Relaxed structures: ZnO/Mg0.0625Zn0.9375O on ZnO(0001)

Each layer is strained to the substrate's lattice, and an alloy is one quasirandom cell.

A superlattice of the two layers (Mg2O48Zn46), relaxed in r2SCAN:
96
Lattice="6.456 0 0 -3.228 5.5911 0 0 0 31.262" pbc="T T T"
O 1.613 0.932 0.664
O 4.843 0.932 0.664
O 0 3.727 0.664
O 3.228 3.727 0.663
Zn 0 1.864 1.296
Zn 3.228 1.864 1.294
Zn -1.614 4.659 1.294
Zn 1.614 4.659 1.294
O 0 1.864 3.271
O 3.228 1.864 3.269
O -1.614 4.659 3.269
O 1.614 4.659 3.269
Zn 1.614 0.932 3.901
Zn 4.842 0.932 3.901
Zn 0 3.728 3.901
Zn 3.228 3.727 3.9
O 1.614 0.932 5.876
O 4.842 0.932 5.876
O 0 3.727 5.876
O 3.228 3.727 5.876
Zn 0 1.864 6.506
Zn 3.228 1.864 6.506
Zn -1.614 4.659 6.506
Zn 1.614 4.659 6.506
O 0 1.864 8.482
O 3.228 1.864 8.482
O -1.614 4.659 8.482
O 1.614 4.659 8.482
Zn 1.614 0.932 9.112
Zn 4.842 0.932 9.112
Zn 0 3.727 9.112
Zn 3.228 3.727 9.111
O 1.614 0.932 11.088
O 4.842 0.932 11.088
O 0 3.727 11.088
O 3.228 3.727 11.087
Zn 0 1.864 11.72
Zn 3.228 1.864 11.717
Zn -1.614 4.659 11.717
Zn 1.614 4.659 11.717
O 0 1.864 13.698
O 3.228 1.864 13.693
O -1.615 4.659 13.693
O 1.615 4.659 13.693
Zn 1.617 0.93 14.325
Zn 4.839 0.93 14.325
Zn 0 3.731 14.325
Zn 3.228 3.727 14.325
O 1.604 0.938 16.301
O 4.852 0.938 16.301
O 0 3.716 16.301
O 3.228 3.727 16.304
Mg 0 1.864 16.918
Zn 3.228 1.853 16.923
Zn -1.605 4.664 16.923
Zn 1.605 4.664 16.923
O 0 1.864 18.879
O 3.228 1.861 18.902
O -1.612 4.661 18.902
O 1.612 4.66 18.902
Zn 1.607 0.936 19.533
Zn 4.849 0.936 19.533
Zn 0 3.719 19.533
Zn 3.228 3.727 19.526
O 1.612 0.933 21.509
O 4.844 0.933 21.509
O 0 3.725 21.509
O 3.228 3.727 21.504
Zn 0 1.864 22.149
Zn 3.228 1.865 22.135
Zn -1.615 4.659 22.135
Zn 1.615 4.659 22.135
O 0 1.864 24.127
O 3.228 1.865 24.111
O -1.615 4.659 24.111
O 1.615 4.659 24.111
Zn 1.621 0.928 24.746
Zn 4.835 0.928 24.746
Zn 0 3.735 24.746
Zn 3.228 3.727 24.747
O 1.605 0.937 26.721
O 4.852 0.937 26.721
O 0 3.716 26.721
O 3.228 3.727 26.723
Mg 0 1.864 27.336
Zn 3.228 1.854 27.344
Zn -1.605 4.664 27.344
Zn 1.605 4.664 27.344
O 0 1.864 29.297
O 3.228 1.862 29.322
O -1.612 4.66 29.322
O 1.612 4.66 29.322
Zn 3.228 3.727 29.947
Zn 1.607 0.936 29.953
Zn 4.849 0.936 29.953
Zn 0 3.72 29.953

A superlattice of the two layers (MgO48Zn47), relaxed in r2SCAN:
96
Lattice="6.456 0 0 -3.228 5.5911 0 0 0 31.262" pbc="T T T"
O 0 1.864 0.665
O 3.228 1.864 0.662
O -1.614 4.659 0.662
O 1.614 4.659 0.662
Zn 1.615 0.931 1.293
Zn 4.841 0.931 1.293
Zn 0 3.729 1.293
Zn 3.228 3.727 1.292
O 1.614 0.932 3.268
O 4.842 0.932 3.268
O 0 3.727 3.268
O 3.228 3.727 3.268
Zn 0 1.864 3.898
Zn 3.228 1.864 3.898
Zn -1.614 4.659 3.898
Zn 1.614 4.659 3.898
O 0 1.864 5.874
O 3.228 1.864 5.874
O -1.614 4.659 5.874
O 1.614 4.659 5.874
Zn 1.614 0.932 6.505
Zn 4.842 0.932 6.505
Zn 0 3.727 6.505
Zn 3.228 3.727 6.505
O 1.614 0.932 8.481
O 4.842 0.932 8.481
O 0 3.727 8.481
O 3.228 3.727 8.481
Zn 0 1.863 9.111
Zn 3.228 1.864 9.111
Zn -1.614 4.659 9.111
Zn 1.615 4.659 9.111
O 0 1.863 11.087
O 3.228 1.864 11.087
O -1.614 4.659 11.087
O 1.615 4.659 11.087
Zn 1.614 0.932 11.717
Zn 4.842 0.932 11.717
Zn 0 3.727 11.717
Zn 3.228 3.727 11.718
O 1.615 0.931 13.693
O 4.842 0.931 13.693
O 0 3.728 13.693
O 3.228 3.727 13.695
Zn 0 1.863 14.324
Zn 3.228 1.863 14.324
Zn -1.613 4.659 14.324
Zn 1.614 4.659 14.324
O 0 1.864 16.302
O 3.228 1.863 16.301
O -1.613 4.659 16.301
O 1.614 4.659 16.301
Zn 1.614 0.932 16.932
Zn 4.842 0.932 16.932
Zn 0 3.727 16.932
Zn 3.228 3.727 16.928
O 1.612 0.933 18.907
O 4.844 0.933 18.907
O 0 3.725 18.907
O 3.228 3.727 18.905
Zn 0 1.864 19.548
Zn 3.228 1.864 19.534
Zn -1.614 4.659 19.534
Zn 1.615 4.659 19.534
O 0 1.864 21.525
O 3.228 1.865 21.509
O -1.615 4.659 21.509
O 1.615 4.659 21.509
Zn 1.62 0.928 22.144
Zn 4.835 0.928 22.144
Zn 0 3.735 22.144
Zn 3.228 3.728 22.143
O 1.602 0.939 24.119
O 4.853 0.939 24.118
O 0 3.714 24.119
O 3.228 3.728 24.118
Mg 0 1.864 24.734
Zn 3.228 1.854 24.738
Zn -1.606 4.664 24.738
Zn 1.605 4.664 24.738
O -0.001 1.864 26.691
O 3.227 1.863 26.716
O -1.614 4.661 26.716
O 1.612 4.66 26.716
Zn 1.606 0.936 27.345
Zn 4.848 0.936 27.345
Zn -0.001 3.72 27.345
Zn 3.227 3.728 27.341
O 1.613 0.933 29.319
O 4.842 0.932 29.319
O 0 3.727 29.319
O 3.228 3.728 29.318
Zn 3.228 1.864 29.947
Zn -1.614 4.659 29.947
Zn 1.614 4.659 29.947
Zn 0 1.864 29.952
